Relaxed structures from a DFT study of these cases:
- Cu (Fm-3m)
- pseudomorphic Cu on bare MgO(100)

They can include metastable forms and reference structures, such as a clean host or a free molecule. Learned potentials proposed many of the starting structures, and made any amorphous part.

Whole layers (CuMg3O3), relaxed in r2SCAN+rVV10 with the first 2 atoms held:
7
Lattice="2.9664 0 0 0 2.9664 0 0 0 26.2" pbc="T T F"
O 0 0 2
Mg 1.483 1.483 2.04
Mg 0 0 4.113
O 1.483 1.483 4.128
O 0 0 6.208
Mg 1.483 1.483 6.252
Cu 0 0 8.386

Whole layers (CuMg3O3), relaxed in r2SCAN+rVV10 with the first 2 atoms held:
7
Lattice="2.9664 0 0 0 2.9664 0 0 0 26.2" pbc="T T F"
O 0 0 2
Mg 1.483 1.483 2.04
Mg 0 0 4.12
O 1.483 1.483 4.122
O 0 0 6.236
Mg 1.483 1.483 6.212
Cu 1.483 1.483 9.258

Whole layers (CuMg3O3), relaxed in r2SCAN+rVV10 with the first 2 atoms held:
7
Lattice="2.9664 0 0 0 2.9664 0 0 0 26.2" pbc="T T F"
O 0 0 2
Mg 1.483 1.483 2.04
Mg 0 0 4.118
O 1.483 1.483 4.124
O 0 0 6.232
Mg 1.483 1.483 6.223
Cu 1.483 0 8.789

Whole layers (CuMg3O3), relaxed in PBEsol with the first 2 atoms held:
7
Lattice="2.9664 0 0 0 2.9664 0 0 0 26.2" pbc="T T F"
O 0 0 2
Mg 1.483 1.483 2.04
Mg 0 0 4.126
O 1.483 1.483 4.143
O 0 0 6.234
Mg 1.483 1.483 6.288
Cu 0 0 8.389

Whole layers (CuMg3O3), relaxed in rev-vdW-DF2 with the first 2 atoms held:
7
Lattice="2.9664 0 0 0 2.9664 0 0 0 26.2" pbc="T T F"
O 0 0 2
Mg 1.483 1.483 2.04
Mg 0 0 4.144
O 1.483 1.483 4.158
O 0 0 6.271
Mg 1.483 1.483 6.312
Cu 0 0 8.529

Whole layers (Cu2Mg3O3), relaxed in r2SCAN+rVV10 with the first 2 atoms held:
8
Lattice="2.9664 0 0 0 2.9664 0 0 0 26.2" pbc="T T F"
O 0 0 2
Mg 1.483 1.483 2.04
Mg 0 0 4.112
O 1.483 1.483 4.129
O 0 0 6.194
Mg 1.483 1.483 6.257
Cu 0 0 8.287
Cu 1.483 1.483 9.407

Whole layers (Cu2Mg3O3), relaxed in r2SCAN+rVV10 with the first 2 atoms held:
8
Lattice="2.9664 0 0 0 2.9664 0 0 0 26.2" pbc="T T F"
O 0 0 2
Mg 1.483 1.483 2.04
Mg 0 0 4.118
O 1.483 1.483 4.124
O 0 0 6.232
Mg 1.483 1.483 6.222
Cu 1.483 0 8.743
Cu 0 1.483 9.829

Whole layers (Cu2Mg3O3), relaxed in r2SCAN+rVV10 with the first 2 atoms held:
8
Lattice="2.9664 0 0 0 2.9664 0 0 0 26.2" pbc="T T F"
O 0 0 2
Mg 1.483 1.483 2.04
Mg 0 0 4.12
O 1.483 1.483 4.123
O 0 0 6.239
Mg 1.483 1.483 6.213
Cu 1.483 1.483 9.355
Cu 0 0 10.435

Whole layers (Cu2Mg3O3), relaxed in PBEsol with the first 2 atoms held:
8
Lattice="2.9664 0 0 0 2.9664 0 0 0 26.2" pbc="T T F"
O 0 0 2
Mg 1.483 1.483 2.04
Mg 0 0 4.125
O 1.483 1.483 4.143
O 0 0 6.219
Mg 1.483 1.483 6.291
Cu 0 0 8.301
Cu 1.483 1.483 9.434

Whole layers (Cu2Mg3O3), relaxed in rev-vdW-DF2 with the first 2 atoms held:
8
Lattice="2.9664 0 0 0 2.9664 0 0 0 26.2" pbc="T T F"
O 0 0 2
Mg 1.483 1.483 2.04
Mg 0 0 4.142
O 1.483 1.483 4.16
O 0 0 6.257
Mg 1.483 1.483 6.318
Cu 0 0 8.396
Cu 1.483 1.483 9.586

Whole layers (Cu3Mg3O3), relaxed in r2SCAN+rVV10 with the first 2 atoms held:
9
Lattice="2.9664 0 0 0 2.9664 0 0 0 26.2" pbc="T T F"
O 0 0 2
Mg 1.483 1.483 2.04
Mg 0 0 4.113
O 1.483 1.483 4.128
O 0 0 6.202
Mg 1.483 1.483 6.254
Cu 0 0 8.334
Cu 1.483 1.483 9.623
Cu 0 0 10.872

Whole layers (Cu3Mg3O3), relaxed in r2SCAN+rVV10 with the first 2 atoms held:
9
Lattice="2.9664 0 0 0 2.9664 0 0 0 26.2" pbc="T T F"
O 0 0 2
Mg 1.483 1.483 2.04
Mg 0 0 4.117
O 1.483 1.483 4.123
O 0 0 6.231
Mg 1.483 1.483 6.22
Cu 1.483 0 8.776
Cu 0 1.483 10.047
Cu 1.483 0 11.302

Whole layers (Cu3Mg3O3), relaxed in r2SCAN+rVV10 with the first 2 atoms held:
9
Lattice="2.9664 0 0 0 2.9664 0 0 0 26.2" pbc="T T F"
O 0 0 2
Mg 1.483 1.483 2.04
Mg 0 0 4.118
O 1.483 1.483 4.12
O 0 0 6.235
Mg 1.483 1.483 6.208
Cu 1.483 1.483 9.377
Cu 0 0 10.641
Cu 1.483 1.483 11.898

Whole layers (Cu3Mg3O3), relaxed in PBEsol with the first 2 atoms held:
9
Lattice="2.9664 0 0 0 2.9664 0 0 0 26.2" pbc="T T F"
O 0 0 2
Mg 1.483 1.483 2.04
Mg 0 0 4.125
O 1.483 1.483 4.142
O 0 0 6.227
Mg 1.483 1.483 6.287
Cu 0 0 8.347
Cu 1.483 1.483 9.64
Cu 0 0 10.884

Whole layers (Cu3Mg3O3), relaxed in rev-vdW-DF2 with the first 2 atoms held:
9
Lattice="2.9664 0 0 0 2.9664 0 0 0 26.2" pbc="T T F"
O 0 0 2
Mg 1.483 1.483 2.04
Mg 0 0 4.142
O 1.483 1.483 4.158
O 0 0 6.26
Mg 1.483 1.483 6.315
Cu 0 0 8.444
Cu 1.483 1.483 9.776
Cu 0 0 11.077
